Relaxed structures from a DFT study of the aqueous cleavage of the Zr-O bond of Zr(OH)2F-OZr(OH)3 (a cluster model of ZrO2) by F⁻; 3 further explicit waters

They can include metastable forms and fragments. Learned potentials proposed many of the starting structures.

The reactants' complex (2 F, 11 H, 9 O and 2 Zr atoms, charge -1, singlet), relaxed in B3LYP-D4 in a continuum of water:
24
pbc="F F F"
O 1.029 2.239 0.354
Zr 0.527 1.255 -1.38
O -0.365 2.238 -2.917
O 2.361 1.369 -2.198
O 0.378 -0.705 -1.255
Zr -0.267 -2.313 -0.313
O 0.97 -3.914 -0.264
O -1.801 -2.058 0.92
F -1.34 -3.047 -1.849
F -2.255 0.425 1.689
O 0.237 0.671 2.444
O -1.593 1.396 -0.506
O 0.98 -1.652 1.509
H 1.946 2.536 0.455
H -1.327 2.287 -3.008
H 2.854 2.129 -2.535
H 1.137 -4.441 0.531
H -2.034 -1.15 1.25
H -0.737 0.601 2.254
H 0.566 1.287 1.739
H -1.878 1.008 0.398
H -2.063 2.237 -0.61
H 0.733 -0.751 1.906
H 1.941 -1.645 1.386

The products' complex (2 F, 11 H, 9 O and 2 Zr atoms, charge -1, singlet), relaxed in B3LYP-D4 in a continuum of water:
24
pbc="F F F"
O 1.326 -1.608 1.468
Zr -0.318 -2.266 0.446
O 0.588 -3.8 -0.456
O -1.661 -3.53 1.315
O -0.723 -1.339 -1.369
Zr 0.867 2.476 -0.295
O -0.651 1.809 1.305
O 2.069 3.073 -1.799
F -0.661 3.761 -0.703
F 1.603 3.707 1.11
O 1.822 0.815 0.213
O -1.352 -0.648 1.333
O -0.386 1.181 -1.669
H 2.139 -2.132 1.438
H 0.902 -4.543 -0.979
H -2.314 -3.159 1.926
H -1.465 2.333 1.359
H 1.959 3.847 -2.368
H 1.687 -0.042 0.675
H -0.521 0.173 -1.548
H -2.314 -0.67 1.425
H -0.435 -1.805 -2.167
H -0.937 0.82 1.324
H -1.227 1.547 -1.982

An intermediate (2 F, 11 H, 9 O and 2 Zr atoms, charge -1, singlet), relaxed in B3LYP-D4 in a continuum of water:
24
pbc="F F F"
O 2.661 1.394 1.641
Zr 0.683 1.011 1.597
O 0.021 2.796 2.256
O 0.614 -0.061 3.306
O 0.933 -0.705 0.289
Zr 0.071 -1.655 -1.525
O -0.918 -2.636 -3.006
O 0.054 0.296 -2.345
F 1.847 -1.899 -2.493
F 0.498 -3.332 -0.443
O -1.529 0.429 1.315
O 0.371 1.949 -0.451
O -1.762 -1.253 -0.583
H 3.373 0.834 1.304
H -0.453 3.515 1.818
H -0.168 -0.499 3.67
H -1.855 -2.869 -3.046
H 0.697 0.5 -3.04
H -1.7 -0.235 0.55
H -2.151 1.162 1.197
H 0.225 1.319 -1.257
H -0.279 2.664 -0.522
H -2.622 -1.323 -1.019
H 1.388 -1.403 0.788

An intermediate (2 F, 11 H, 9 O and 2 Zr atoms, charge -1, singlet), relaxed in B3LYP-D4 in a continuum of water:
24
pbc="F F F"
O 1.626 -1.668 -1.129
Zr 0.384 0.204 -1.647
O 1.889 1.13 -0.575
O 0.527 -0.507 -3.549
O -0.908 -0.579 -0.42
Zr -0.894 -1.053 1.557
O 0.925 0.467 1.837
O -2.489 -2.293 1.547
F -1.907 0.677 2.031
F -0.562 -1.342 3.551
O -1.744 2.843 0.337
O -0.603 1.929 -2.058
O 0.668 -2.392 1.14
H 1.351 -2.018 -0.207
H 1.999 2.088 -0.667
H 0.275 0.039 -4.307
H 1.357 0.784 0.991
H -3.012 -2.511 0.763
H 2.593 -1.623 -1.147
H -1.349 2.518 -0.504
H -0.313 2.664 -2.617
H 0.693 1.269 2.33
H -1.793 2.055 0.917
H 1.288 -2.681 1.825

A reactant or product on its own (1 F, 5 H, 6 O and 2 Zr atoms, singlet), relaxed in B3LYP-D4 in a continuum of water:
14
pbc="F F F"
O -1.577 0.491 2.424
Zr -0.079 -0.355 1.436
O 1.293 -1.06 2.689
O -0.789 -1.814 0.25
O 0.765 0.871 0.144
Zr 0.902 0.878 -1.814
O 0.006 -0.82 -2.263
O -0.091 2.435 -2.547
F 2.786 0.893 -2.419
H -2.021 1.339 2.286
H 1.178 -1.273 3.626
H -0.999 -2.724 0.506
H -0.352 -1.34 -1.506
H -1.022 2.478 -2.811

A reactant or product on its own (2 F, 2 H, 2 O and 1 Zr atoms, singlet), relaxed in B3LYP-D4 in a continuum of water:
7
pbc="F F F"
O -0.437 -1.665 0.228
Zr -0.132 0.252 0.475
O 1.064 0.964 -0.895
F 0.701 0.546 2.224
F -1.865 1.164 0.371
H -0.351 -2.249 -0.54
H 1.02 0.987 -1.863
